Relaxed surfaces of SiO2 (Ia-3d)

Miller indices refer to the conventional cell with roughly a = 13.4 Å. A slab's termination, or an adsorbate's site, needn't be the most stable one. Unless it was free, the lattice is the bulk crystal's, which may come from another functional.

A (110) slab (60 O and 30 Si atoms), relaxed in r2SCAN:
90
Lattice="11.7229 0 0 -3.9076 11.0525 0 0 0 25.4762" pbc="T T F"
O 0.129 1.688 7.51
O 1.825 9.365 7.51
O 4.133 0.779 7.69
O -2.179 10.273 7.69
Si -0.419 2.95 8.127
O 0.298 4.389 8.054
O 1.656 6.664 8.054
Si 2.373 8.102 8.127
Si 2.931 0 8.522
O 4.09 3.504 8.766
O -2.137 7.549 8.766
Si 4.239 1.891 8.912
O 9.924 3.09 8.932
O 3.753 7.962 8.932
Si -2.285 9.161 8.912
Si 0.977 5.526 8.983
O 2.84 1.298 9.57
O -0.886 9.755 9.57
O 5.62 1.625 9.709
O 8.057 9.428 9.709
O 2.096 4.859 9.921
O -0.142 6.193 9.921
Si 3.644 4.42 10.039
Si -1.691 6.632 10.039
O 9.102 5.313 10.098
O 4.575 5.74 10.098
Si 9.19 3.709 10.248
Si 4.487 7.344 10.248
O 7.701 3.121 10.393
O 5.976 7.931 10.393
Si 6.723 1.906 10.842
Si 6.954 9.146 10.842
O 7.614 0.586 11.087
O 6.063 10.466 11.087
O 3.788 3.566 11.395
O -1.835 7.486 11.395
O 10.116 3.314 11.513
O 3.561 7.739 11.513
Si 8.792 0 12.028
O 5.94 2.307 12.211
O 7.736 8.746 12.211
O 3.538 1.198 12.55
Si 4.375 2.581 12.529
Si -2.421 8.472 12.529
O -1.585 9.855 12.55
O 9.4 1.198 12.926
Si 10.237 2.581 12.947
Si 3.44 8.472 12.947
O 4.277 9.855 12.926
O 0.079 2.307 13.265
O 1.875 8.746 13.265
Si 2.931 0 13.448
O 4.254 3.314 13.964
O -2.3 7.739 13.964
O 9.65 3.566 14.081
O 4.027 7.486 14.081
O 1.752 0.586 14.389
O 0.201 10.466 14.389
Si 0.862 1.906 14.634
Si 1.092 9.146 14.634
O 1.839 3.121 15.083
O 0.115 7.931 15.083
Si 3.328 3.709 15.228
Si -1.374 7.344 15.228
Si 9.506 4.42 15.437
O 3.241 5.313 15.378
O -1.287 5.74 15.378
Si 4.171 6.632 15.437
O 7.957 4.859 15.555
O 5.72 6.193 15.555
O -0.242 1.625 15.768
O 2.195 9.428 15.768
O 8.702 1.298 15.906
O 4.975 9.755 15.906
O 4.062 3.09 16.544
Si 6.838 5.526 16.494
O -2.109 7.962 16.544
Si 10.101 1.891 16.565
Si 3.576 9.161 16.565
O 9.952 3.504 16.711
O 3.725 7.549 16.711
Si 8.792 0 16.955
Si 5.442 2.95 17.349
Si 8.235 8.102 17.349
O 6.16 4.389 17.422
O 7.517 6.664 17.422
O 9.994 0.779 17.786
O 3.683 10.273 17.786
O 5.99 1.688 17.966
O 7.686 9.365 17.966

A (110) slab with O22 beyond the crystal's formula (194 O and 86 Si atoms), relaxed in r2SCAN:
280
Lattice="11.7229 0 0 3.9076 22.105 0 0 0 33.3572" pbc="T T F"
O 7.643 15.656 7.675
O 10.031 17.309 7.711
O 3.502 4.724 8.008
O 10.191 6.287 7.956
O 6.075 18.948 8.348
O 5.669 3.37 8.383
O 9.865 4.002 8.391
O 3.941 7.004 8.378
O 8.023 7.646 8.364
O 10.834 5.087 8.456
O 2.918 5.967 8.466
O 3.829 19.635 8.492
O 5.958 1.959 8.645
O 7.743 9.057 8.644
O 12.731 14.522 8.567
O 6.997 14.658 8.572
Si 8.906 16.366 8.562
O 10.546 18.404 8.56
O 13.384 13.222 8.816
O 5.212 19.995 8.819
O 9.893 15.199 9.135
Si 4.429 4.078 9.227
Si 9.272 6.927 9.184
O 4.172 14.368 9.268
O 13.281 18.799 9.401
Si 5.645 15.046 9.521
O 5.483 16.643 9.494
O 8.053 17.358 9.539
Si 11.475 15.067 9.557
Si 6.509 17.895 9.587
Si 11.807 18.141 9.65
Si 3.004 13.366 9.829
O 12.007 16.564 9.837
Si 14.531 19.762 9.812
Si 9.19 4.118 9.912
Si 4.564 6.896 9.922
O 7.761 0.567 10.042
Si 6.903 1.932 10.013
O 7.892 3.193 10.007
Si 6.829 9.094 10.035
O 3.679 11.894 10.009
O 4.944 5.334 10.122
O 8.767 5.672 10.082
O 5.871 7.807 10.068
O 5.944 10.446 10.053
O 13.904 21.235 10.1
O 3.726 3.018 10.211
O 9.998 7.97 10.167
O 11.443 14.15 10.861
O 10.239 3.631 11.037
O 3.483 7.414 10.999
Si 4.753 11.104 10.953
O 6.116 14.506 10.959
O 6.317 18.679 10.964
O 11.218 18.83 10.976
Si 12.827 22.05 11.002
O 3.706 19.37 11.113
O 5.909 2.019 11.293
O 7.86 9.035 11.29
O 14.061 13.788 11.27
Si 4.321 2.272 11.53
Si 9.453 8.749 11.484
O 10.293 10.125 11.561
O 3.519 0.886 11.7
O 9.648 1.147 11.8
O 4.039 9.912 11.781
Si 5.184 19.492 11.783
Si 12.558 13.558 11.87
O 5.682 21.025 11.943
O 5.425 12.164 11.976
O 12.168 11.998 12.06
O 12.117 21.057 12.064
Si 3.436 8.471 12.22
Si 10.224 2.585 12.271
Si 6.178 13.568 12.262
Si 11.323 19.676 12.339
O 1.882 8.641 12.632
O 7.745 13.353 12.595
Si 10.992 11.065 12.674
O 11.73 2.437 12.818
O 4.155 3.205 12.831
O 9.651 7.846 12.81
Si 6.65 22.041 12.751
O 9.817 19.92 12.854
O 5.15 18.784 13.231
O 12.398 14.366 13.255
O 9.288 3.187 13.449
O 4.313 7.862 13.447
O 9.833 11.92 13.389
O 12.159 18.852 13.444
O 5.409 14.305 13.476
O 7.737 21.287 13.672
O 1.856 0.825 13.752
O 11.674 10.116 13.775
Si 8.847 13.133 13.755
O 9.781 14.446 13.932
Si 12.7 8.892 13.951
O 7.742 18.72 14.034
Si 8.692 20.036 14.004
Si 0.991 2.139 14.065
Si 3.539 3.793 14.2
O 3.671 5.403 14.232
O 10.087 5.609 14.222
Si 10.244 7.221 14.181
O 1.972 3.406 14.289
O 11.825 7.568 14.282
Si 11.286 14.911 14.304
O 11.28 16.524 14.334
Si 6.215 18.269 14.335
O 6.193 16.659 14.405
Si 9.29 4.264 14.654
Si 4.39 6.787 14.66
Si 12.134 17.847 14.702
Si 5.413 15.29 14.755
O 7.764 4.644 14.996
O 13.657 17.42 15.022
O 5.924 6.491 15.073
O 1.967 9.301 15.138
O 8.034 12.791 15.103
O 3.891 15.626 15.191
O 11.874 1.855 15.405
O 4.353 3.136 15.437
O 9.442 7.881 15.427
O 9.439 20.245 15.424
O 11.72 14.309 15.734
O 5.714 18.932 15.713
O 3.642 7.433 15.945
O 9.974 3.581 15.96
Si 6.868 5.547 15.992
O 6.206 14.544 15.953
Si 14.6 16.574 16.027
O 11.438 18.587 15.968
Si 2.971 8.858 16.306
Si 6.975 13.155 16.263
O 9.644 0.959 16.429
Si 10.684 2.203 16.432
O 4.091 10.015 16.439
O 5.883 11.964 16.384
Si 10.67 19.936 16.431
O 11.717 21.176 16.423
Si 4.947 3.323 16.925
O 5.986 4.568 16.928
O 7.821 6.455 16.934
Si 8.869 7.695 16.926
O 3.725 17.616 16.918
O 13.655 15.667 16.973
Si 12.563 14.476 17.094
Si 4.844 18.774 17.051
Si 4.938 11.057 17.33
O 5.656 1.945 17.397
O 8.1 9.044 17.39
O 13.332 13.087 17.404
O 4.173 20.199 17.412
Si 12.67 22.085 17.365
O 2.101 8.699 17.644
O 7.818 13.322 17.623
O 11.278 2.39 17.921
O 10.1 7.386 17.933
O 10.096 19.75 17.93
O 3.757 3.671 17.952
O 3.924 12.005 18.166
O 5.848 18.331 18.219
O 5.882 10.211 18.335
O 11.504 14.841 18.254
O 13.614 21.14 18.285
O 7.867 0.882 18.361
Si 2.403 12.341 18.602
Si 6.34 1.262 18.703
Si 7.404 9.785 18.655
Si 15.148 20.844 18.697
Si 13.323 9.362 19.022
O 13.345 10.972 18.952
O 8.258 11.108 19.023
O 0.237 0.123 19.125
O 1.936 2.12 19.068
Si 8.252 12.72 19.053
O 7.713 20.063 19.075
O 9.451 22.022 19.135
Si 0.368 1.734 19.157
Si 9.295 20.41 19.176
Si 2.917 3.387 19.292
O 11.797 8.911 19.323
Si 10.847 7.595 19.353
O 9.757 13.185 19.425
Si 6.838 18.739 19.406
O 2.052 4.701 19.605
Si 10.691 14.498 19.602
O 7.864 17.516 19.582
O 11.801 6.344 19.685
O 6.343 2.339 19.908
O 7.379 8.78 19.913
O 2.406 13.327 19.881
O 3.503 19.77 19.91
O 9.705 15.712 19.968
O 2.665 8.847 20.126
O 7.14 13.265 20.102
O 11.475 2.321 20.526
O 3.9 3.089 20.539
O 9.721 7.711 20.503
O 9.887 19.785 20.547
Si 1.165 5.59 20.606
Si 8.546 16.566 20.683
O 5.933 18.991 20.725
O 11.793 14.278 20.762
Si 8.215 7.955 21.018
Si 5.407 2.942 21.086
Si 13.36 14.063 21.095
Si 4.38 19.16 21.137
O 7.421 6.575 21.293
O 7.37 15.633 21.297
O 2.133 6.607 21.414
O 14.114 15.467 21.381
Si 6.981 14.073 21.487
O 5.983 4.379 21.557
Si 2.632 8.139 21.574
O 3.776 17.719 21.576
O 12.112 4.64 21.657
Si 11.31 3.254 21.827
O 9.245 17.506 21.796
Si 10.085 18.883 21.873
O 9.721 3.508 22.064
O 5.478 13.843 22.087
O 11.678 18.597 22.067
O 4.109 8.262 22.244
O 5.392 1.895 22.32
Si 6.711 5.581 22.355
O 8.32 8.801 22.382
O 13.222 8.952 22.393
O 13.422 13.125 22.399
Si 3.062 16.527 22.404
O 4.332 20.217 22.358
O 8.095 13.482 22.496
O 11.904 2.508 23.146
O 10.687 0.193 23.235
O 9.541 19.661 23.19
O 7.739 2.334 23.35
Si 8.728 3.594 23.344
O 7.87 4.959 23.315
O 5.635 6.396 23.257
O 4.136 15.737 23.348
O 13.595 17.185 23.304
Si 12.71 18.537 23.322
O 13.667 19.824 23.289
O 10.771 21.959 23.275
Si 6.441 1.408 23.445
Si 14.974 20.735 23.436
Si 5.007 7.869 23.545
O 7.532 11.067 23.52
Si 4.812 14.265 23.528
Si 7.732 9.49 23.708
Si 13.03 9.737 23.77
O 11.485 10.273 23.818
Si 8.063 12.565 23.8
Si 13.894 12.585 23.836
O 2.332 10.988 23.863
O 6.257 8.832 23.956
Si 11.201 1.448 24.13
O 3.644 13.264 24.089
O 9.645 12.432 24.222
Si 10.266 20.704 24.173
O 2.603 7.636 24.538
O 6.154 14.409 24.541
O 9.672 3.568 24.712
O 11.796 18.575 24.713
O 8.992 9.227 24.797
Si 10.632 11.265 24.795
O 12.542 12.973 24.785
O 6.808 13.109 24.79
O 4.797 0.439 24.902
O 3.986 7.997 24.865
O 4.897 21.664 24.891
O 5.766 1.524 24.967
O 9.962 2.156 24.974
O 1.74 8.684 25.009
O 11.515 19.985 24.993
O 3.874 20.627 24.98
O 0.406 0.802 25.349
O 9.347 21.344 25.401
O 9.508 10.322 25.646
O 11.896 11.975 25.682

A (110) slab with Si4 beyond the crystal's formula (72 O and 40 Si atoms), relaxed in r2SCAN:
112
Lattice="11.7229 0 0 -3.9076 11.0525 0 0 0 28.7757" pbc="T T F"
Si 10.561 2.379 6.876
Si 3.116 8.673 6.876
O 9.566 1.073 7.005
O 4.111 9.979 7.005
Si 4.725 3.25 7.364
Si 8.951 7.803 7.364
Si 8.792 0 7.939
O 5.555 2.019 8.077
O 8.122 9.033 8.077
O -0.291 2.335 8.273
O 2.245 8.717 8.273
O 3.744 3.801 8.567
O -1.79 7.252 8.567
O 7.756 0.793 8.887
O 5.921 10.259 8.887
Si 6.246 1.182 9.28
Si 7.431 9.871 9.28
O 0.485 0.151 9.553
Si 0.407 1.76 9.614
Si 1.547 9.293 9.614
O 1.469 10.902 9.553
O 1.917 2.305 9.736
O 0.037 8.747 9.736
Si 2.931 3.542 9.943
Si -0.977 7.511 9.943
O 2.115 4.88 10.323
O -0.161 6.172 10.323
O 6.303 2.079 10.615
O 7.374 8.973 10.615
O -0.462 2.237 10.891
O 2.416 8.815 10.891
O 3.941 3.163 11.142
O -1.987 7.889 11.142
Si 0.977 5.526 11.27
Si 5.454 2.971 11.655
Si 8.223 8.082 11.655
O 6.18 4.407 11.771
O 7.497 6.646 11.771
O 0.326 4.393 12.212
O 1.628 6.659 12.212
Si -0.415 2.963 12.329
Si 2.369 8.089 12.329
Si 6.838 5.526 12.721
O 9.794 3.161 12.841
O 3.883 7.891 12.841
O 5.414 2.244 13.092
O 8.262 8.809 13.092
O 0.412 2.061 13.38
O 1.542 8.992 13.38
O 7.966 4.872 13.67
O 5.711 6.18 13.67
Si 8.792 3.543 14.047
Si 4.884 7.509 14.047
O 7.784 2.304 14.274
O 5.893 8.749 14.274
Si 6.262 1.789 14.388
Si 7.415 9.263 14.388
O 6.284 0.183 14.502
O 7.393 10.87 14.502
Si 0.41 1.181 14.728
Si 1.544 9.871 14.728
O 1.938 0.845 15.105
O 0.015 10.207 15.105
O 9.621 3.838 15.396
O 4.056 7.214 15.396
O 5.551 2.437 15.684
O 8.126 8.616 15.684
O -0.284 1.998 15.935
O 2.238 9.055 15.935
Si 2.931 0 16.055
Si -0.975 3.359 16.446
Si 2.929 7.693 16.446
O 0.126 4.534 16.564
O 1.828 6.518 16.564
O 3.767 0.994 17.005
O -1.813 10.059 17.005
Si 4.878 2.157 17.12
Si -2.925 8.895 17.12
Si 0.977 5.526 17.506
O 4.193 3.519 17.633
O -2.239 7.533 17.633
O 10.079 3.074 17.885
O 3.598 7.979 17.885
O 6.002 1.654 18.161
O 7.675 9.399 18.161
O 1.965 4.669 18.453
O -0.011 6.384 18.453
Si 3.499 4.346 18.833
Si -1.545 6.707 18.833
O 9.35 5.339 19.04
O 4.327 5.714 19.04
O 7.796 3.271 19.222
Si 9.338 3.734 19.162
Si 4.338 7.319 19.162
O 5.881 7.782 19.222
Si 6.829 2.007 19.496
Si 6.848 9.046 19.496
O 7.699 0.713 19.889
O 5.978 10.34 19.889
O 3.526 3.493 20.209
O -1.572 7.56 20.209
O 10.114 3.267 20.503
O 3.563 7.785 20.503
O 5.809 2.379 20.699
O 7.867 8.673 20.699
Si 8.792 0 20.837
Si 4.373 2.751 21.411
Si -2.419 8.302 21.411
O 9.546 1.087 21.771
O 4.131 9.965 21.771
Si 10.446 2.46 21.9
Si 3.231 8.592 21.9

A (110) slab with O12 beyond the crystal's formula (188 O and 88 Si atoms), relaxed in r2SCAN:
276
Lattice="11.7229 0 0 -3.9076 22.105 0 0 0 33.3572" pbc="T T F"
O 9.795 8.91 8.222
O -0.027 18.723 8.22
O 8.261 0.388 8.317
O 5.416 5.139 8.318
O 7.397 11.512 8.317
O 2.371 16.119 8.32
O 4.062 0.473 8.395
O 9.615 5.054 8.397
O 2.434 12.129 8.448
O 7.333 15.507 8.447
O 10.079 6.4 8.563
O 7.498 7.091 8.622
O 2.272 20.54 8.618
O -0.309 21.232 8.558
O 9.694 0.408 8.665
O 3.983 5.118 8.666
Si 9.006 7.633 8.913
Si 0.763 19.999 8.91
Si 6.477 5.994 9.301
Si 3.292 21.636 9.299
O 4.549 2.677 9.667
O 9.129 2.848 9.666
Si -1.611 9.572 9.725
Si 8.14 11.876 9.686
Si 1.627 15.758 9.688
Si -0.343 18.062 9.724
Si 4.69 1.092 9.812
Si 8.987 4.432 9.811
O 9.548 11.073 9.843
O 8.427 13.48 9.785
O 1.341 14.154 9.79
O 0.219 16.561 9.843
O 6.243 0.687 9.92
Si 10.039 1.534 9.868
O -0.113 1.962 9.933
O 2.067 3.561 9.933
Si 3.638 3.991 9.868
O 7.434 4.837 9.92
Si 2.248 12.795 9.894
Si 7.52 14.839 9.891
O -0.097 9.63 10.294
O -1.858 18.005 10.294
O 9.217 8.329 10.412
O 0.553 19.305 10.409
O 4.14 20.922 10.449
O 5.63 6.706 10.453
O 3.675 13.224 10.543
O 6.095 14.408 10.541
Si 0.977 2.762 10.866
O 1.449 11.761 10.862
O 8.32 15.872 10.86
O 3.895 0.446 11.042
O 9.78 5.078 11.043
O 7.264 11.439 10.97
O 2.502 16.197 10.972
O 9.621 0.827 11.26
O 4.054 4.697 11.26
Si 0.868 10.354 11.395
Si 4.885 13.817 11.43
Si -2.821 17.278 11.394
Si 4.702 6.13 11.648
Si 5.066 21.499 11.646
O 1.767 1.729 11.831
O 0.187 3.796 11.83
O 2.115 9.387 11.755
O 7.655 18.245 11.758
O 3.547 7.209 11.877
O 6.221 20.42 11.879
Si 2.905 0.678 12.296
Si 10.772 4.847 12.296
Si 6.677 11.636 12.445
O 5.432 12.651 12.398
O 4.339 14.986 12.395
Si 3.092 15.998 12.447
O -0.285 6.248 12.742
O 0.021 10.631 12.749
O -1.972 16.999 12.746
O -1.668 21.383 12.745
Si 2.842 8.353 12.755
Si 6.927 19.278 12.758
O 5.62 5.878 12.935
O 4.145 21.75 12.931
O 6.183 10.205 12.969
O 3.584 17.428 12.972
O 7.794 12.243 13.441
O 1.977 15.387 13.443
O 3.797 1.266 13.516
O 9.882 4.26 13.517
O 1.76 7.645 13.711
O 3.938 9.063 13.705
O 5.832 18.567 13.707
O 8.008 19.987 13.715
Si 0.251 7.167 13.967
Si -2.205 20.464 13.97
O -0.67 8.484 14.132
Si 5.465 9.363 14.131
Si 4.304 18.268 14.135
O -1.285 19.145 14.132
Si -0.559 10.099 14.161
Si -1.395 17.531 14.16
O 7.881 5.871 14.276
Si 6.358 6.413 14.256
O 6.337 8.017 14.303
O 3.434 19.614 14.31
Si 3.411 21.218 14.256
O 1.888 21.759 14.279
O 9.68 10.67 14.394
O 0.089 16.959 14.394
Si 4.821 0.873 14.709
Si 8.857 4.653 14.709
Si 8.697 11.902 14.731
Si 1.072 15.728 14.732
O 5.701 2.159 15.109
O 7.978 3.367 15.111
O -2.169 13.226 15.076
O 0.215 14.404 15.077
O 0.249 6.308 15.325
O -2.201 21.32 15.329
O 0.407 10.612 15.364
O -2.362 17.016 15.361
O 5.513 5.86 15.505
O 5.471 10.18 15.52
O 4.298 17.45 15.523
O 4.259 21.777 15.502
O 3.954 0.421 15.995
O 9.723 5.109 15.995
O 7.765 11.454 15.979
Si -0.977 13.815 15.997
O 2.003 16.176 15.98
Si 6.838 2.763 16.085
O 1.605 1.643 16.299
O 0.347 3.883 16.3
Si 2.395 0.236 16.362
Si -0.441 5.291 16.36
O 5.46 12.623 16.44
O 4.308 15.006 16.44
Si 6.251 11.212 16.488
Si 3.518 16.417 16.49
Si 0.389 11.212 16.869
O -0.401 12.623 16.917
O -1.554 15.006 16.917
Si -2.344 16.417 16.867
Si 8.257 0.236 16.996
Si 5.421 5.291 16.997
O 7.467 1.643 17.059
O 6.208 3.883 17.057
Si 0.977 2.763 17.272
O 9.816 0.421 17.362
O 3.861 5.109 17.363
O 1.903 11.454 17.379
Si 4.885 13.815 17.36
O 7.865 16.176 17.377
O -0.39 10.18 17.837
O -1.563 17.45 17.834
O -0.349 5.86 17.852
O -1.602 21.777 17.856
O 6.111 6.308 18.032
O 6.269 10.612 17.994
O 3.5 17.016 17.996
O 3.661 21.32 18.028
O -0.16 2.159 18.249
O 2.116 3.367 18.246
O 3.693 13.226 18.281
O 6.077 14.404 18.28
Si 10.682 0.873 18.648
Si 2.995 4.653 18.648
Si 2.836 11.902 18.626
Si 6.934 15.728 18.625
O 3.819 10.67 18.963
O 5.951 16.959 18.963
O -2.427 19.614 19.048
O 2.02 5.871 19.081
Si 0.497 6.413 19.101
O 0.476 8.017 19.054
Si -2.451 21.218 19.101
O 7.749 21.759 19.078
O 5.191 8.484 19.225
Si -0.396 9.363 19.227
Si 5.303 10.099 19.196
Si 4.467 17.531 19.197
Si -1.557 18.268 19.223
O 4.577 19.145 19.225
Si 6.112 7.167 19.39
Si 3.657 20.464 19.387
O 7.622 7.645 19.646
O -0.03 18.567 19.65
O 2.146 19.987 19.643
O 9.8 9.063 19.652
O 9.658 1.266 19.841
O 4.02 4.26 19.84
O 1.933 12.243 19.916
O 7.838 15.387 19.914
O -0.242 5.878 20.422
O 0.322 10.205 20.389
O -2.277 17.428 20.385
O -1.717 21.75 20.426
O 5.576 6.248 20.615
Si 8.704 8.353 20.602
O 5.883 10.631 20.608
O 3.889 16.999 20.611
Si 1.065 19.278 20.599
O 4.193 21.383 20.612
Si 0.815 11.636 20.912
Si -2.77 15.998 20.91
O -0.43 12.651 20.959
O -1.523 14.986 20.962
Si 8.766 0.678 21.061
Si 4.911 4.847 21.061
O 7.629 1.729 21.526
O 6.048 3.796 21.527
O 9.409 7.209 21.48
O 0.359 20.42 21.478
O 7.977 9.387 21.603
O 1.794 18.245 21.599
Si 10.564 6.13 21.709
Si -0.796 21.499 21.711
Si -0.977 13.817 21.927
Si 6.73 10.354 21.962
Si 3.04 17.278 21.963
O 3.76 0.827 22.098
O 9.915 4.697 22.097
O 9.757 0.446 22.315
O 3.919 5.078 22.314
O 1.402 11.439 22.388
O 8.363 16.197 22.385
Si 6.838 2.762 22.491
O 7.311 11.761 22.495
O 2.458 15.872 22.497
O -2.187 13.224 22.814
O 0.233 14.408 22.816
O -0.231 6.706 22.905
O 3.355 8.329 22.945
O 6.414 19.305 22.948
O -1.721 20.922 22.908
O 5.765 9.63 23.063
O 4.004 18.005 23.063
O 0.381 0.687 23.437
O 5.749 1.962 23.424
O 7.928 3.561 23.425
O 1.572 4.837 23.437
Si 10.551 1.092 23.546
Si 4.177 1.534 23.489
Si 9.499 3.991 23.489
Si 3.125 4.432 23.546
O 3.687 11.073 23.514
Si 8.11 12.795 23.464
Si 1.659 14.839 23.466
O 6.081 16.561 23.514
Si 4.25 9.572 23.632
O 2.565 13.48 23.572
O 7.203 14.154 23.567
Si 5.518 18.062 23.633
O 10.41 2.677 23.69
O 3.268 2.848 23.691
Si 2.279 11.876 23.671
Si 7.489 15.758 23.669
Si 0.616 5.994 24.056
Si -2.569 21.636 24.058
Si 3.145 7.633 24.444
Si 6.625 19.999 24.447
O 3.832 0.408 24.692
O 9.845 5.118 24.691
O 1.637 7.091 24.735
O -3.59 20.54 24.739
O 4.218 6.4 24.794
O 5.552 21.232 24.799
O 8.296 12.129 24.909
O 1.472 15.507 24.91
O 2.4 0.388 25.04
O 9.924 0.473 24.962
O -0.446 5.139 25.039
O 3.754 5.054 24.96
O 1.536 11.512 25.04
O 8.233 16.119 25.038
O 3.933 8.91 25.135
O 5.834 18.723 25.137
